Relaxed structures from a DFT study of NMe3 adsorbed on amorphous SiO2 with 4.1 F per nm²

They can include metastable forms and reference structures, such as a clean host or a free molecule. Learned potentials proposed many of the starting structures, and made any amorphous part.

A slab (C3F6H15NO54Si29), relaxed in r2SCAN+rVV10 with the first 34 atoms held:
108
Lattice="12.0481 0 0 -0.1842 12.0409 0 0 0 31" pbc="T T F"
H 6.495 8.504 5
H 1.397 2.37 5.221
H 5.891 4.253 5.189
H 11.44 11.547 5.236
O 0.269 11.591 5.618
O 0.771 2.226 5.933
O 8.161 3.645 6.092
H 10.633 4.226 6.212
Si 6.606 3.958 6.436
Si 6.571 8.685 6.449
Si 0.771 0.764 6.654
O 7.192 10.182 6.744
H 2.94 4.14 6.884
Si 9.444 3.98 7.027
O 5.941 2.668 7.147
O 7.549 7.546 7.092
O 5.076 8.57 7.086
O 2.237 0.405 7.21
O 6.488 5.182 7.481
O 9.145 0.083 7.704
O 11.695 0.874 7.784
O 9.067 5.368 7.81
O 3.884 10.753 7.875
O 9.703 2.679 7.951
Si 7.654 6.183 7.968
Si 7.948 10.878 8
Si 3.326 0.06 8.346
Si 10.2 1.178 8.301
Si 4.285 9.267 8.312
O 8.806 9.659 8.647
O 2.967 8.441 8.835
O 6.863 11.426 9.101
O 5.329 9.28 9.562
O 2.308 11.819 9.685
Si 3.006 4.304 8.332
O 2.998 5.898 8.476
O 4.469 1.165 8.66
Si 5.354 2.519 8.659
O 4.38 3.752 8.985
O 1.803 3.596 9.155
O 7.3 6.462 9.512
Si 2.83 7.028 9.59
O 6.531 2.622 9.784
O 10.345 1.097 9.902
Si 9.19 9.48 10.221
O 1.39 6.8 10.299
O 11.726 3.288 10.541
O 10.669 10.019 10.504
O 4.124 7.04 10.587
Si 1.295 3.333 10.675
O 9.008 7.965 10.731
Si 7.109 11.496 10.707
O 9.043 3.183 10.754
Si 10.458 2.371 10.905
Si 7.672 7.078 10.947
Si 4.976 8.392 10.919
Si 7.61 2.444 10.972
Si 2.004 0.298 11.133
O 7.961 0.872 11.054
O 8.154 10.352 11.1
O 1.947 1.93 11.214
O 0.327 11.804 11.362
O 6.411 7.938 11.523
O 1.678 4.592 11.646
O 5.863 11.365 11.74
Si 1.151 6.143 11.783
Si 11.425 10.592 11.81
O 4.025 9.276 11.877
O 8.016 5.898 11.988
O 2.763 11.633 12.251
O 10.73 1.827 12.393
O 11.733 6.228 12.448
O 0.234 9.343 12.359
O 7.095 2.807 12.473
O 2.002 7.201 12.708
O 10.375 11.247 12.885
Si 3.37 10.295 12.951
Si 1.176 8.462 13.344
Si 10.278 0.706 13.447
Si 8.606 5.607 13.443
Si 5.907 11.388 13.38
F 9.221 4.152 13.503
O 8.753 1.049 13.845
Si 7.391 1.92 13.809
O 9.757 6.606 13.922
O 2.287 9.514 13.87
F 7.122 10.518 13.873
O 4.549 10.761 13.946
O 6.204 0.84 13.953
Si 11.376 6.43 14.126
O 0.191 7.799 14.446
F -0.037 5.014 14.534
F 7.425 5.677 14.478
F 11.144 0.865 14.752
F 7.334 2.868 15.057
H 9.302 7.814 16.044
H 9.12 5.441 16.188
N 10.944 6.509 16.239
H 10.578 4.434 16.347
H 10.864 8.61 16.318
C 10.102 5.364 16.648
C 10.241 7.761 16.589
H 0.785 7.293 16.736
H 0.678 5.521 16.768
C 0.16 6.447 17.005
H 9.972 5.369 17.735
H 10.038 7.786 17.665
H -0.055 6.478 18.077

A slab (C3F6H15NO54Si29), relaxed in r2SCAN+rVV10 with the first 34 atoms held:
108
Lattice="12.0481 0 0 -0.1842 12.0409 0 0 0 31" pbc="T T F"
H 6.495 8.504 5
H 1.397 2.37 5.221
H 5.891 4.253 5.189
H 11.44 11.547 5.236
O 0.269 11.591 5.618
O 0.771 2.226 5.933
O 8.161 3.645 6.092
H 10.633 4.226 6.212
Si 6.606 3.958 6.436
Si 6.571 8.685 6.449
Si 0.771 0.764 6.654
O 7.192 10.182 6.744
H 2.94 4.14 6.884
Si 9.444 3.98 7.027
O 5.941 2.668 7.147
O 7.549 7.546 7.092
O 5.076 8.57 7.086
O 2.237 0.405 7.21
O 6.488 5.182 7.481
O 9.145 0.083 7.704
O 11.695 0.874 7.784
O 9.067 5.368 7.81
O 3.884 10.753 7.875
O 9.703 2.679 7.951
Si 7.654 6.183 7.968
Si 7.948 10.878 8
Si 3.326 0.06 8.346
Si 10.2 1.178 8.301
Si 4.285 9.267 8.312
O 8.806 9.659 8.647
O 2.967 8.441 8.835
O 6.863 11.426 9.101
O 5.329 9.28 9.562
O 2.308 11.819 9.685
Si 2.992 4.298 8.335
O 2.97 5.89 8.501
O 4.47 1.164 8.656
Si 5.35 2.52 8.659
O 4.366 3.747 8.984
O 1.78 3.587 9.145
O 7.257 6.477 9.499
Si 2.833 7.037 9.6
O 6.518 2.626 9.793
O 10.34 1.087 9.901
Si 9.211 9.456 10.226
O 1.399 6.856 10.332
O 11.678 3.306 10.525
O 4.12 7.043 10.602
O 10.706 9.912 10.567
Si 1.245 3.329 10.656
O 8.969 7.941 10.733
Si 7.122 11.478 10.706
O 9.023 3.169 10.781
Si 10.438 2.356 10.911
Si 7.613 7.085 10.94
Si 4.951 8.415 10.921
Si 7.588 2.433 10.988
Si 1.989 0.285 11.132
O 7.945 0.863 11.056
O 8.191 10.358 11.093
O 1.853 1.914 11.198
O 0.384 11.658 11.427
O 6.382 7.975 11.537
O 1.634 4.594 11.625
O 5.881 11.31 11.738
Si 1.117 6.146 11.765
O 3.959 9.286 11.848
Si 11.469 10.451 11.904
O 7.862 5.869 11.97
O 2.855 11.741 12.222
O 11.616 6.146 12.278
O 10.748 1.791 12.383
O 7.07 2.773 12.492
O 0.204 9.197 12.52
O 1.88 7.095 12.844
Si 3.339 10.352 12.902
O 10.392 11.199 12.905
Si 10.3 0.663 13.441
Si 5.918 11.334 13.376
Si 8.399 5.642 13.457
F 9.071 4.221 13.564
Si 1.195 8.372 13.654
O 8.771 1.022 13.828
Si 7.399 1.874 13.817
Si 11.13 6.491 13.8
O 9.532 6.721 13.836
O 2.206 9.662 13.8
F 7.112 10.443 13.882
O 4.542 10.727 13.921
O 6.224 0.781 13.957
H 3.935 7.045 14.284
O 11.918 7.737 14.446
F 7.217 5.729 14.48
F 11.166 0.85 14.742
F 11.429 5.209 14.68
H 2.021 5.653 15.042
H 4.122 8.675 14.979
F 7.322 2.811 15.071
C 3.746 7.672 15.154
N 2.289 7.709 15.419
C 1.898 6.356 15.864
H 4.267 7.25 16.018
H 0.865 6.355 16.191
H 2.37 9.646 16.244
C 2.023 8.654 16.525
H 2.539 6.045 16.694
H 0.951 8.681 16.718
H 2.543 8.331 17.432

A slab (C3F6H15NO54Si29), relaxed in r2SCAN+rVV10 with the first 34 atoms held:
108
Lattice="12.0481 0 0 -0.1842 12.0409 0 0 0 31" pbc="T T F"
H 6.495 8.504 5
H 1.397 2.37 5.221
H 5.891 4.253 5.189
H 11.44 11.547 5.236
O 0.269 11.591 5.618
O 0.771 2.226 5.933
O 8.161 3.645 6.092
H 10.633 4.226 6.212
Si 6.606 3.958 6.436
Si 6.571 8.685 6.449
Si 0.771 0.764 6.654
O 7.192 10.182 6.744
H 2.94 4.14 6.884
Si 9.444 3.98 7.027
O 5.941 2.668 7.147
O 7.549 7.546 7.092
O 5.076 8.57 7.086
O 2.237 0.405 7.21
O 6.488 5.182 7.481
O 9.145 0.083 7.704
O 11.695 0.874 7.784
O 9.067 5.368 7.81
O 3.884 10.753 7.875
O 9.703 2.679 7.951
Si 7.654 6.183 7.968
Si 7.948 10.878 8
Si 3.326 0.06 8.346
Si 10.2 1.178 8.301
Si 4.285 9.267 8.312
O 8.806 9.659 8.647
O 2.967 8.441 8.835
O 6.863 11.426 9.101
O 5.329 9.28 9.562
O 2.308 11.819 9.685
Si 3.012 4.297 8.327
O 3.016 5.892 8.469
O 4.471 1.163 8.659
Si 5.36 2.515 8.662
O 4.377 3.744 8.991
O 1.795 3.593 9.134
O 7.311 6.45 9.523
Si 2.848 7.024 9.575
O 6.532 2.629 9.787
O 10.353 1.103 9.901
Si 9.177 9.481 10.224
O 1.399 6.798 10.275
O 11.726 3.295 10.541
O 10.656 10.018 10.503
O 4.122 7.04 10.592
O 9.046 3.193 10.75
Si 1.294 3.318 10.652
O 9.003 7.964 10.738
Si 7.104 11.505 10.71
Si 10.455 2.375 10.909
Si 4.97 8.4 10.922
O 7.971 0.877 11.03
Si 7.616 2.449 10.979
Si 7.664 7.08 10.961
Si 1.989 0.289 11.127
O 8.137 10.348 11.1
O 1.943 1.922 11.192
O 0.308 11.812 11.341
O 6.402 7.946 11.523
O 1.708 4.58 11.615
Si 1.182 6.12 11.737
O 5.858 11.392 11.746
Si 11.402 10.611 11.806
O 4.009 9.275 11.877
O 7.988 5.936 12.048
H 4.645 4.225 12.255
O 0.226 9.36 12.346
O 2.733 11.62 12.254
O 10.728 1.837 12.397
O 11.72 6.104 12.351
O 7.103 2.815 12.471
O 1.931 7.193 12.717
O 10.356 11.263 12.873
H 3.756 2.141 12.999
Si 3.36 10.294 12.958
C 4.611 4.611 13.277
Si 10.241 0.72 13.449
H 3.666 5.167 13.403
H 5.434 5.311 13.412
Si 1.143 8.485 13.356
Si 5.904 11.399 13.391
F 9.237 4.239 13.54
Si 8.579 5.671 13.512
O 8.711 1.052 13.798
Si 7.351 1.953 13.835
Si 11.325 6.491 13.895
O 9.731 6.716 13.936
O 2.278 9.502 13.878
F 7.108 10.503 13.861
O 4.537 10.77 13.942
O 6.197 0.839 13.987
C 3.666 2.552 14.005
H 2.661 3.002 14.104
N 4.726 3.517 14.228
O 0.087 7.808 14.395
F 7.437 5.743 14.576
H 3.751 1.733 14.721
F 11.103 0.871 14.754
F 11.717 5.293 14.834
F 7.448 2.871 15.098
C 4.677 4.021 15.592
H 5.483 4.737 15.749
H 3.715 4.517 15.812
H 4.807 3.195 16.292
